Relaxed structures from a DFT study of the aqueous cleavage of the Si-N bond of SiF-NH at a corner of the cage Si4(NH)6, whose other corners bear H (a cluster model of silicon nitride) by acid hydrolysis with H3O⁺; 3 further explicit waters

They can include metastable forms and fragments. Learned potentials proposed many of the starting structures.

The reactants' complex (1 F, 18 H, 6 N, 4 O and 4 Si atoms, charge +1, singlet), relaxed in B3LYP-D4 in a continuum of water:
33
pbc="F F F"
F -0.215 -1.658 -2.351
Si -0.439 -0.963 -0.931
N -0.22 -2.081 0.355
Si -0.543 -1.475 1.933
N -2.073 -0.715 1.943
Si -2.373 0.507 0.73
N -1.142 1.73 0.871
Si 0.489 1.221 0.759
N 0.698 -0.08 2.059
N 0.688 0.325 -0.707
N -2.025 -0.297 -0.793
O 3.345 -0.86 -0.83
O 0.526 2.138 -2.99
O 3.234 -1.257 1.873
O -2.198 1.683 -2.921
H 0.585 -2.71 0.289
H -0.27 -2.399 3.036
H -2.525 -0.605 2.854
H -3.732 1.051 0.821
H -1.358 2.534 1.465
H 1.478 2.276 0.99
H 0.63 0.367 2.986
H 0.742 0.966 -1.526
H -2.766 -0.965 -1.036
H 3.282 -1.644 -1.396
H 3.355 -1.227 0.891
H 2.448 -0.454 -0.856
H 0.872 1.783 -3.822
H -0.453 2.023 -3.048
H 1.671 -0.495 2.02
H 3.188 -2.199 2.098
H -2.685 2.452 -2.588
H -2.214 1.032 -2.181

The products' complex (1 F, 18 H, 6 N, 4 O and 4 Si atoms, charge +1, singlet), relaxed in B3LYP-D4 in a continuum of water:
33
pbc="F F F"
F 0.453 2.6 -3.192
Si -0.041 1.728 -1.919
N -0.697 0.221 -2.37
Si 0.053 -1.333 -2.53
N 1.724 -0.979 -2.278
Si 2.072 -0.144 -0.807
N 1.299 -1.046 0.461
Si 0.02 -2.172 0.371
N -0.47 -2.383 -1.244
N -1.336 -1.411 1.364
N 1.344 1.442 -0.934
O -0.028 -0.234 3.593
O 0.42 1.891 1.858
O -1.184 2.691 -1.273
O -2.096 1.385 0.903
H -1.718 0.21 -2.41
H -0.236 -2.004 -3.809
H 2.376 -1.723 -2.536
H 3.512 0.017 -0.543
H 1.503 -0.724 1.411
H 0.223 -3.439 1.094
H -1.086 -3.168 -1.461
H 0.671 2.785 2.137
H 2.013 2.217 -0.903
H 0.793 -0.665 3.875
H -0.968 -1.139 2.307
H 0.257 0.531 3.044
H 0.787 1.78 0.951
H -1.304 1.635 1.437
H -1.65 2.311 -0.484
H -1.702 -0.521 0.968
H -2.138 -2.038 1.507
H -2.866 1.678 1.414

An intermediate (1 F, 18 H, 6 N, 4 O and 4 Si atoms, charge +1, singlet), relaxed in B3LYP-D4 in a continuum of water:
33
pbc="F F F"
F 1.193 0.572 -2.549
Si 0.555 0.309 -1.064
N 0.611 1.431 0.252
Si 0.825 0.852 1.874
N -0.186 -0.574 2.059
Si 0.069 -1.889 0.919
N 1.733 -2.333 1.155
Si 2.851 -1.04 0.994
N 2.442 0.241 2.061
N 2.445 -0.358 -0.642
N -0.136 -1.231 -0.673
O -0.967 1.045 -1.747
O -3.066 1.494 -0.375
O -1.76 0.503 -4.172
O -2.912 0.121 1.914
H -0.045 2.21 0.172
H 0.501 1.901 2.853
H -0.144 -0.921 3.025
H -0.852 -3.014 1.148
H 2.035 -3.237 0.784
H 4.263 -1.447 1.045
H 3.182 0.922 2.251
H 2.639 -1.049 -1.376
H -1.076 -1.365 -1.052
H -1.251 0.828 -2.691
H 3.051 0.442 -0.859
H -1.8 1.209 -1.166
H -3.037 1.028 0.507
H -3.132 2.439 -0.169
H -1.149 0.839 -4.848
H -1.811 -0.452 -4.341
H -3.126 0.622 2.716
H -1.945 -0.103 1.995
